Relaxed structures: Fm-3m Pt(111) on Fm-3m BaSe(100)

10 cells of Pt(111) on 3 of BaSe(100), with [1-21] along [011]; the film is strained by +0.8% and −3.0% in the plane and +1.7% along its normal. The learned potential PET-MAD placed the film on the substrate, for up to three pairs of terminations. DFT then relaxed up to 6 Å on each side of the interface, with the rest of the substrate held and the rest of the film rigid, and the same atoms of each slab alone.

The interface (Ba18Pt60Se18), relaxed in r2SCAN+rVV10:
96
Lattice="4.6734 0 0 0 14.0203 0 0 0 44.8" pbc="T T F"
Se 0.002 0.005 7.026
Ba 2.339 2.341 7.048
Se 0.002 4.679 7.026
Ba 2.339 7.014 7.048
Se 0.002 9.352 7.026
Ba 2.339 11.687 7.048
Ba 0.003 0.005 10.278
Se 2.338 2.343 10.284
Ba 0.003 4.679 10.278
Se 2.338 7.017 10.284
Ba 0.003 9.352 10.278
Se 2.338 11.69 10.284
Se 0 0 13.599
Ba 2.337 2.337 13.599
Se 0 4.673 13.599
Ba 2.337 7.01 13.599
Se 0 9.347 13.599
Ba 2.337 11.684 13.599
Ba 0 0 16.903
Se 2.337 2.337 16.903
Ba 0 4.673 16.903
Se 2.337 7.01 16.903
Ba 0 9.347 16.903
Se 2.337 11.684 16.903
Se 0.011 9.352 20.13
Se 0.011 0 20.192
Ba 2.349 2.342 20.236
Se 0.011 4.684 20.192
Ba 2.349 7.017 20.2
Ba 2.349 11.687 20.199
Ba 0.04 9.358 23.392
Se 2.379 2.349 23.515
Ba 0.043 4.728 23.516
Se 2.379 7.098 23.505
Se 2.379 11.62 23.501
Ba 0.043 13.988 23.517
Pt 2.325 7.932 25.906
Pt 2.325 10.802 25.906
Pt 2.356 2.356 26.034
Pt 2.358 5.155 26.287
Pt 0.016 6.555 26.287
Pt 4.634 9.368 26.344
Pt 0.016 12.179 26.288
Pt 2.358 13.578 26.288
Pt 0.025 0.968 26.378
Pt 0.025 3.746 26.379
Pt 1.838 9.368 28.28
Pt 1.768 0.966 28.562
Pt 4.069 2.358 28.639
Pt 1.769 3.75 28.562
Pt 4.104 5.189 28.628
Pt 1.781 6.607 28.56
Pt 4.111 7.975 28.601
Pt 4.111 10.761 28.602
Pt 1.781 12.129 28.56
Pt 4.104 13.548 28.628
Pt 1.089 7.993 30.832
Pt 1.089 10.745 30.833
Pt 3.409 0.945 30.88
Pt 1.08 2.359 30.856
Pt 3.409 3.773 30.88
Pt 1.089 5.18 30.874
Pt 3.423 6.583 30.878
Pt 3.396 9.369 30.851
Pt 3.423 12.155 30.879
Pt 1.089 13.558 30.874
Pt 0.336 0.957 33.144
Pt 2.672 2.359 33.144
Pt 0.336 3.761 33.144
Pt 2.672 5.163 33.144
Pt 0.336 6.565 33.144
Pt 2.672 7.967 33.144
Pt 0.336 9.369 33.144
Pt 2.672 10.771 33.144
Pt 0.336 12.174 33.144
Pt 2.672 13.576 33.144
Pt 1.9 0.956 35.431
Pt 4.237 2.358 35.431
Pt 1.9 3.76 35.431
Pt 4.237 5.162 35.431
Pt 1.9 6.564 35.431
Pt 4.237 7.966 35.431
Pt 1.9 9.368 35.431
Pt 4.237 10.77 35.431
Pt 1.9 12.172 35.431
Pt 4.237 13.574 35.431
Pt 3.46 0.959 37.758
Pt 1.123 2.361 37.758
Pt 3.46 3.763 37.758
Pt 1.123 5.165 37.758
Pt 3.46 6.567 37.758
Pt 1.123 7.969 37.758
Pt 3.46 9.371 37.758
Pt 1.123 10.773 37.758
Pt 3.46 12.175 37.758
Pt 1.123 13.577 37.758

The strained slab of Fm-3m Pt(111) alone (Pt60), relaxed in r2SCAN+rVV10:
60
Lattice="4.6734 0 0 0 14.0203 0 0 0 25.6" pbc="T T F"
Pt 0.366 0.981 7.08
Pt 2.703 2.383 7.08
Pt 0.366 3.785 7.08
Pt 2.703 5.187 7.08
Pt 0.366 6.589 7.08
Pt 2.703 7.991 7.08
Pt 0.366 9.393 7.08
Pt 2.703 10.795 7.08
Pt 0.366 12.197 7.08
Pt 2.703 13.599 7.08
Pt 1.961 0.973 9.382
Pt 4.297 2.374 9.382
Pt 1.961 3.777 9.382
Pt 4.297 5.179 9.382
Pt 1.961 6.581 9.382
Pt 4.297 7.983 9.382
Pt 1.961 9.385 9.382
Pt 4.297 10.787 9.382
Pt 1.961 12.189 9.382
Pt 4.298 13.591 9.382
Pt 3.561 0.966 11.661
Pt 1.224 2.368 11.661
Pt 3.561 3.77 11.661
Pt 1.224 5.172 11.661
Pt 3.561 6.574 11.661
Pt 1.224 7.976 11.661
Pt 3.56 9.378 11.661
Pt 1.224 10.78 11.661
Pt 3.561 12.182 11.661
Pt 1.224 13.584 11.661
Pt 0.467 0.962 13.941
Pt 2.804 2.364 13.941
Pt 0.467 3.766 13.941
Pt 2.804 5.168 13.941
Pt 0.467 6.57 13.941
Pt 2.804 7.972 13.941
Pt 0.467 9.374 13.941
Pt 2.804 10.776 13.941
Pt 0.467 12.178 13.941
Pt 2.804 13.58 13.941
Pt 2.031 0.961 16.229
Pt 4.368 2.363 16.229
Pt 2.031 3.765 16.229
Pt 4.368 5.167 16.229
Pt 2.031 6.569 16.229
Pt 4.368 7.971 16.229
Pt 2.031 9.373 16.229
Pt 4.368 10.775 16.229
Pt 2.031 12.177 16.229
Pt 4.368 13.579 16.229
Pt 3.591 0.963 18.555
Pt 1.255 2.365 18.555
Pt 3.591 3.767 18.555
Pt 1.255 5.169 18.555
Pt 3.591 6.571 18.555
Pt 1.255 7.973 18.555
Pt 3.591 9.375 18.555
Pt 1.255 10.777 18.555
Pt 3.591 12.179 18.555
Pt 1.255 13.581 18.555
